Relaxed structures: Fm-3m Au(111) on I-42m Zr3GeO8(001)

10 cells of Au(111) on 3 of Zr3GeO8(001), with [1-21] along [100]; the film is strained by +3.4% and −0.5% in the plane and −1.9% along its normal. The learned potential PET-MAD placed the film on the substrate, for up to three pairs of terminations. DFT then relaxed up to 6 Å on each side of the interface, with the rest of the substrate held and the rest of the film rigid, and the same atoms of each slab alone.

The interface (Au50Ge12O96Zr36), relaxed in r2SCAN+rVV10:
194
Lattice="5.0088 0 0 0 15.0265 0 0 0 46.08" pbc="T T F"
O 1.334 1.342 7.093
O 3.663 3.671 7.092
O 1.334 6.351 7.093
O 3.663 8.68 7.092
O 1.334 11.36 7.093
O 3.663 13.689 7.092
Ge 2.499 2.505 7.798
Ge 2.499 7.514 7.798
Ge 2.499 12.523 7.798
Zr 5.003 0.002 8.028
Zr 5.003 5.011 8.028
Zr 5.003 10.02 8.028
O 3.58 1.425 8.759
O 1.418 3.585 8.761
O 3.58 6.434 8.759
O 1.418 8.594 8.761
O 3.58 11.442 8.759
O 1.418 13.602 8.761
O 0.961 0.966 9.695
O 4.038 4.044 9.693
O 0.961 5.975 9.695
O 4.038 9.053 9.693
O 0.961 10.984 9.695
O 4.038 14.062 9.693
Zr 2.501 0.003 10.585
Zr 5.007 2.507 10.584
Zr 2.501 5.012 10.585
Zr 5.007 7.516 10.584
Zr 2.501 10.021 10.585
Zr 5.007 12.525 10.584
O 3.478 1.532 11.515
O 1.53 3.48 11.513
O 3.478 6.541 11.515
O 1.53 8.489 11.513
O 3.478 11.55 11.515
O 1.53 13.497 11.513
O 1.069 1.069 12.277
O 3.94 3.94 12.277
O 1.069 6.078 12.277
O 3.94 8.949 12.277
O 1.069 11.087 12.277
O 3.94 13.957 12.277
Ge 0 0 13.214
Zr 2.504 2.504 13.214
Ge 0 5.009 13.214
Zr 2.504 7.513 13.214
Ge 0 10.018 13.214
Zr 2.504 12.522 13.214
O 3.94 1.069 14.151
O 1.069 3.94 14.151
O 3.94 6.078 14.151
O 1.069 8.949 14.151
O 3.94 11.087 14.151
O 1.069 13.957 14.151
O 1.519 1.519 14.876
O 3.49 3.49 14.876
O 1.519 6.528 14.876
O 3.49 8.499 14.876
O 1.519 11.537 14.876
O 3.49 13.508 14.876
Zr 2.504 0 15.827
Zr 0 2.504 15.827
Zr 2.504 5.009 15.827
Zr 0 7.513 15.827
Zr 2.504 10.018 15.827
Zr 0 12.522 15.827
O 4.023 0.986 16.779
O 0.986 4.023 16.779
O 4.023 5.994 16.779
O 0.986 9.032 16.779
O 4.023 11.003 16.779
O 0.986 14.041 16.779
O 1.435 1.435 17.504
O 3.573 3.573 17.504
O 1.435 6.444 17.504
O 3.573 8.582 17.504
O 1.435 11.453 17.504
O 3.573 13.591 17.504
Zr 0 0 18.441
Ge 2.504 2.504 18.441
Zr 0 5.009 18.441
Ge 2.504 7.513 18.441
Zr 0 10.018 18.441
Ge 2.504 12.522 18.441
O 3.573 1.435 19.378
O 1.435 3.573 19.378
O 3.573 6.444 19.378
O 1.435 8.582 19.378
O 3.573 11.453 19.378
O 1.435 13.591 19.378
O 0.986 0.986 20.103
O 4.023 4.023 20.103
O 0.986 5.994 20.103
O 4.023 9.032 20.103
O 0.986 11.003 20.103
O 4.023 14.041 20.103
Zr 2.504 0 21.055
Zr 0 2.504 21.055
Zr 2.504 5.009 21.055
Zr 0 7.513 21.055
Zr 2.504 10.018 21.055
Zr 0 12.522 21.055
O 3.488 1.517 21.999
O 1.517 3.493 22.002
O 3.48 6.53 21.993
O 1.532 8.494 21.995
O 3.492 11.529 22.001
O 1.53 13.502 21.992
O 1.07 1.074 22.725
O 3.937 3.922 22.722
O 1.072 11.111 22.747
O 3.942 13.939 22.748
O 1.06 6.1 22.775
O 3.96 8.914 22.779
Zr 2.5 2.501 23.658
Ge 4.972 5.019 23.658
Zr 2.506 7.512 23.71
Ge 0.027 10.011 23.671
Zr 2.513 12.515 23.684
Ge 0.017 15.014 23.651
O 3.943 1.055 24.565
O 1.045 3.951 24.576
O 3.844 6.036 24.555
O 1.18 9.009 24.561
O 3.928 11.057 24.577
O 1.105 13.953 24.551
O 1.508 1.499 25.343
O 3.472 3.477 25.343
O 1.52 11.565 25.42
O 3.523 13.505 25.412
O 1.455 6.552 25.472
O 3.558 8.444 25.477
Zr 4.996 2.494 26.22
Zr 2.53 10.013 26.247
Zr 2.524 0.015 26.259
Zr 2.453 4.97 26.254
Zr 0.022 12.543 26.335
Zr 4.993 7.467 26.491
O 3.834 1.212 27.21
O 1.181 3.738 27.219
O 3.944 5.881 27.176
O 1.127 8.98 27.206
O 3.891 11.135 27.208
O 1.083 14.025 27.174
Au 1.292 6.381 29.487
Au 3.828 7.862 29.492
Au 1.293 0.311 29.627
Au 3.786 1.814 29.622
Au 1.27 3.323 29.615
Au 3.757 4.841 29.606
Au 1.303 9.326 29.595
Au 3.772 10.849 29.598
Au 1.253 12.313 29.565
Au 3.757 13.805 29.562
Au 3.024 0.301 31.919
Au 0.522 1.831 31.904
Au 3.03 3.345 31.896
Au 0.523 4.868 31.891
Au 3.01 6.36 31.897
Au 0.504 7.823 31.901
Au 3.02 9.325 31.885
Au 0.513 10.821 31.896
Au 3.007 12.331 31.915
Au 0.502 13.825 31.914
Au 4.72 0.323 34.21
Au 2.216 1.825 34.21
Au 4.72 3.328 34.21
Au 2.216 4.831 34.21
Au 4.72 6.333 34.21
Au 2.216 7.836 34.21
Au 4.72 9.338 34.21
Au 2.216 10.841 34.21
Au 4.72 12.344 34.21
Au 2.216 13.846 34.21
Au 1.397 0.318 36.529
Au 3.901 1.821 36.529
Au 1.397 3.323 36.529
Au 3.901 4.826 36.529
Au 1.397 6.329 36.529
Au 3.901 7.831 36.529
Au 1.397 9.334 36.529
Au 3.901 10.837 36.529
Au 1.397 12.339 36.529
Au 3.901 13.842 36.529
Au 3.079 0.319 38.901
Au 0.575 1.821 38.901
Au 3.079 3.324 38.901
Au 0.575 4.827 38.901
Au 3.079 6.329 38.901
Au 0.575 7.832 38.901
Au 3.079 9.334 38.901
Au 0.575 10.837 38.901
Au 3.079 12.34 38.901
Au 0.575 13.842 38.901

The strained slab of Fm-3m Au(111) alone (Au50), relaxed in r2SCAN+rVV10:
50
Lattice="5.0088 0 0 0 15.0265 0 0 0 22.4" pbc="T T F"
Au 1.301 0.291 6.569
Au 3.805 1.794 6.57
Au 1.301 3.299 6.572
Au 3.807 4.804 6.572
Au 1.302 6.307 6.57
Au 3.806 7.81 6.569
Au 1.301 9.312 6.568
Au 3.803 10.815 6.567
Au 1.297 12.312 6.566
Au 3.804 13.815 6.567
Au 3.013 0.29 8.897
Au 0.51 1.792 8.898
Au 3.015 3.297 8.897
Au 0.51 4.801 8.898
Au 3.012 6.304 8.898
Au 0.507 7.807 8.897
Au 3.012 9.309 8.897
Au 0.506 10.811 8.898
Au 3.009 12.313 8.897
Au 0.507 13.814 8.897
Au 4.71 0.29 11.202
Au 2.206 1.792 11.202
Au 4.71 3.295 11.202
Au 2.206 4.798 11.202
Au 4.71 6.3 11.202
Au 2.206 7.803 11.202
Au 4.71 9.305 11.202
Au 2.206 10.808 11.202
Au 4.71 12.311 11.202
Au 2.206 13.813 11.202
Au 1.387 0.285 13.521
Au 3.891 1.788 13.521
Au 1.387 3.291 13.521
Au 3.891 4.793 13.521
Au 1.387 6.296 13.521
Au 3.891 7.798 13.521
Au 1.387 9.301 13.521
Au 3.891 10.804 13.521
Au 1.387 12.306 13.521
Au 3.891 13.809 13.521
Au 3.069 0.286 15.893
Au 0.565 1.788 15.893
Au 3.069 3.291 15.893
Au 0.565 4.793 15.893
Au 3.069 6.296 15.893
Au 0.565 7.799 15.893
Au 3.069 9.302 15.893
Au 0.565 10.804 15.893
Au 3.069 12.307 15.893
Au 0.565 13.809 15.893

The interface (Au50Ge12O96Zr36), relaxed in r2SCAN+rVV10:
194
Lattice="5.0088 0 0 0 15.0265 0 0 0 46.08" pbc="T T F"
O 1.163 1.177 7.089
O 3.839 3.853 7.09
O 1.163 6.186 7.089
O 3.839 8.861 7.09
O 1.163 11.195 7.089
O 3.839 13.87 7.09
Zr 2.498 0.009 8.046
Zr 5.004 2.514 8.047
Zr 2.498 5.018 8.046
Zr 5.004 7.523 8.047
Zr 2.498 10.027 8.046
Zr 5.004 12.532 8.047
O 3.505 1.508 8.939
O 1.502 3.511 8.937
O 3.505 6.516 8.939
O 1.502 8.52 8.937
O 3.505 11.525 8.939
O 1.502 13.529 8.937
O 1.074 1.077 9.764
O 3.936 3.934 9.764
O 1.074 6.085 9.764
O 3.936 8.943 9.764
O 1.074 11.094 9.764
O 3.936 13.952 9.764
Ge 0 0 10.675
Zr 2.503 2.506 10.651
Ge 0 5.009 10.675
Zr 2.503 7.514 10.651
Ge 0 10.018 10.675
Zr 2.503 12.523 10.651
O 3.93 1.078 11.587
O 1.079 3.932 11.588
O 3.93 6.087 11.587
O 1.079 8.941 11.588
O 3.93 11.096 11.587
O 1.079 13.95 11.588
O 1.519 1.519 12.331
O 3.49 3.49 12.331
O 1.519 6.528 12.331
O 3.49 8.499 12.331
O 1.519 11.537 12.331
O 3.49 13.508 12.331
Zr 2.504 0 13.282
Zr 0 2.504 13.282
Zr 2.504 5.009 13.282
Zr 0 7.513 13.282
Zr 2.504 10.018 13.282
Zr 0 12.522 13.282
O 4.023 0.986 14.234
O 0.986 4.023 14.234
O 4.023 5.994 14.234
O 0.986 9.032 14.234
O 4.023 11.003 14.234
O 0.986 14.041 14.234
O 1.435 1.435 14.959
O 3.573 3.573 14.959
O 1.435 6.444 14.959
O 3.573 8.582 14.959
O 1.435 11.453 14.959
O 3.573 13.591 14.959
Zr 0 0 15.896
Ge 2.504 2.504 15.896
Zr 0 5.009 15.896
Ge 2.504 7.513 15.896
Zr 0 10.018 15.896
Ge 2.504 12.522 15.896
O 3.573 1.435 16.833
O 1.435 3.573 16.833
O 3.573 6.444 16.833
O 1.435 8.582 16.833
O 3.573 11.453 16.833
O 1.435 13.591 16.833
O 0.986 0.986 17.558
O 4.023 4.023 17.558
O 0.986 5.994 17.558
O 4.023 9.032 17.558
O 0.986 11.003 17.558
O 4.023 14.041 17.558
Zr 2.504 0 18.509
Zr 0 2.504 18.509
Zr 2.504 5.009 18.509
Zr 0 7.513 18.509
Zr 2.504 10.018 18.509
Zr 0 12.522 18.509
O 3.49 1.519 19.461
O 1.519 3.49 19.461
O 3.49 6.528 19.461
O 1.519 8.499 19.461
O 3.49 11.537 19.461
O 1.519 13.508 19.461
O 1.069 1.069 20.186
O 3.94 3.94 20.186
O 1.069 6.078 20.186
O 3.94 8.949 20.186
O 1.069 11.087 20.186
O 3.94 13.957 20.186
Ge 0 0 21.123
Zr 2.504 2.504 21.123
Ge 0 5.009 21.123
Zr 2.504 7.513 21.123
Ge 0 10.018 21.123
Zr 2.504 12.522 21.123
O 3.937 1.072 22.038
O 1.068 3.934 22.04
O 3.938 6.079 22.044
O 1.07 8.946 22.043
O 3.942 11.09 22.044
O 1.073 13.953 22.036
O 1.52 1.529 22.812
O 3.473 3.49 22.822
O 1.52 6.541 22.818
O 3.478 8.496 22.822
O 1.525 11.547 22.823
O 3.479 13.506 22.814
Zr 0.012 2.523 23.736
Zr 0.01 7.527 23.749
Zr 0.004 12.526 23.741
Zr 2.493 15.018 23.74
Zr 2.494 5.008 23.752
Zr 2.495 10.007 23.752
O 3.978 1.041 24.63
O 0.892 4.117 24.625
O 0.905 9.115 24.644
O 0.893 14.124 24.617
O 3.97 6.053 24.657
O 3.977 11.048 24.651
O 1.342 1.507 25.543
O 1.342 6.503 25.544
O 3.486 13.706 25.541
O 3.498 3.678 25.564
O 3.5 8.699 25.553
O 1.327 11.531 25.565
Zr 4.932 0.081 26.293
Zr 4.936 5.073 26.332
Zr 4.93 10.106 26.346
Ge 2.429 2.578 26.506
Ge 2.428 7.591 26.472
Ge 2.419 12.612 26.5
O 3.584 1.407 27.191
O 1.254 3.718 27.193
O 3.582 6.463 27.21
O 1.268 8.713 27.212
O 3.592 11.487 27.201
O 1.266 13.783 27.196
Au 3.723 0.749 29.624
Au 3.706 3.791 29.609
Au 1.152 5.291 29.586
Au 3.686 6.761 29.644
Au 3.761 9.758 29.57
Au 1.189 11.256 29.599
Au 1.195 14.299 29.63
Au 1.212 2.251 29.661
Au 1.219 8.289 29.65
Au 3.69 12.792 29.657
Au 0.432 0.748 31.944
Au 2.946 2.272 31.946
Au 2.92 5.263 31.947
Au 0.432 6.77 31.935
Au 2.941 8.275 31.931
Au 2.934 11.257 31.94
Au 0.444 12.763 31.948
Au 2.939 14.279 31.941
Au 0.431 3.771 31.956
Au 0.425 9.777 31.958
Au 2.134 0.753 34.252
Au 4.638 2.256 34.252
Au 2.134 3.758 34.252
Au 4.638 5.261 34.252
Au 2.134 6.763 34.252
Au 4.638 8.266 34.252
Au 2.134 9.769 34.252
Au 4.638 11.271 34.252
Au 2.134 12.774 34.252
Au 4.638 14.277 34.252
Au 3.82 0.748 36.571
Au 1.315 2.251 36.571
Au 3.82 3.754 36.571
Au 1.315 5.256 36.571
Au 3.82 6.759 36.571
Au 1.315 8.262 36.571
Au 3.82 9.764 36.571
Au 1.315 11.267 36.571
Au 3.82 12.77 36.571
Au 1.315 14.272 36.571
Au 0.493 0.749 38.942
Au 2.998 2.251 38.942
Au 0.493 3.754 38.942
Au 2.998 5.257 38.942
Au 0.493 6.759 38.942
Au 2.998 8.262 38.942
Au 0.493 9.765 38.942
Au 2.998 11.267 38.942
Au 0.493 12.77 38.942
Au 2.998 14.273 38.942
